Relaxed surfaces of RhAuSn2 (C2/m)

Miller indices refer to the conventional cell with roughly a = 22.3 Å, b = 4.0 Å, c = 5.5 Å, beta = 90.1°. A slab's termination, or an adsorbate's site, needn't be the most stable one. Unless it was free, the lattice is the bulk crystal's, which may come from another functional.

A (100) slab (3 Au, 3 Rh and 6 Sn atoms), relaxed in RPBE with the first 4 atoms held:
12
Lattice="4.132 0 0 0 5.5948 0 0 0 24.5413" pbc="T T F"
Sn 2.066 1.732 10.979
Au 0 0.001 12.004
Rh 0 2.807 12.405
Sn 2.066 4.21 13.572
Sn 0 1.462 7.334
Rh 2.066 2.724 8.511
Au 2.066 5.506 8.539
Sn 0 3.962 9.748
Sn 0 1.342 14.663
Rh 2.066 0.003 15.86
Au 2.066 2.762 16.138
Sn 0 4.534 17.136

A (100) slab with CO added as an adsorbate (6 Au, 1 C, 1 O, 6 Rh and 12 Sn atoms), relaxed in RPBE with the first 16 atoms held:
26
Lattice="4.132 5.5948 0 -4.132 5.5948 0 0 0 24.5413" pbc="T T F"
Sn 0 4.534 6.155
Sn 0 10.129 6.155
Au -2.066 8.357 7.154
Au 2.066 8.357 7.154
Rh -2.066 5.598 7.432
Rh 2.066 5.598 7.432
Sn 0 1.342 8.628
Sn 0 6.937 8.628
Sn -2.066 4.21 9.719
Sn 2.066 4.21 9.719
Rh 0 2.807 10.886
Rh 0 8.402 10.886
Au 0 0.001 11.287
Au 0 5.596 11.287
Sn -2.066 7.326 12.312
Sn 2.066 7.326 12.312
Sn -0.011 3.906 13.523
Sn 0.01 9.5 13.524
Au 2.066 5.542 14.508
Au -2.066 5.532 14.709
Rh 2.066 8.323 14.802
Rh 2.065 2.822 15.111
Sn -0.054 1.359 15.976
Sn 0.053 6.956 15.974
C 2.063 3.546 16.855
O 2.063 3.963 17.943

A (100) slab with CO added as an adsorbate (6 Au, 1 C, 1 O, 6 Rh and 12 Sn atoms), relaxed in RPBE with the first 16 atoms held:
26
Lattice="4.132 5.5948 0 -4.132 5.5948 0 0 0 24.5413" pbc="T T F"
Sn 0 1.462 6.084
Sn 0 7.057 6.084
Au -2.066 5.506 7.289
Au 2.066 5.506 7.289
Rh -2.066 8.319 7.261
Rh 2.066 8.319 7.261
Sn 0 3.962 8.498
Sn 0 9.557 8.498
Sn -2.066 7.326 9.729
Sn 2.066 7.326 9.729
Au 0 0.001 10.754
Au 0 5.596 10.754
Rh 0 2.807 11.155
Rh 0 8.402 11.155
Sn -2.066 4.21 12.322
Sn 2.066 4.21 12.322
Sn 0.053 1.264 13.39
Sn -0.053 6.858 13.39
Rh -2.067 5.539 14.639
Au 2.066 8.325 14.665
Rh 2.067 5.603 14.89
Au -2.066 8.302 14.924
Sn -0.087 4.317 15.955
Sn 0.087 9.909 15.956
C 2.067 6.335 16.632
O 2.068 6.708 17.738
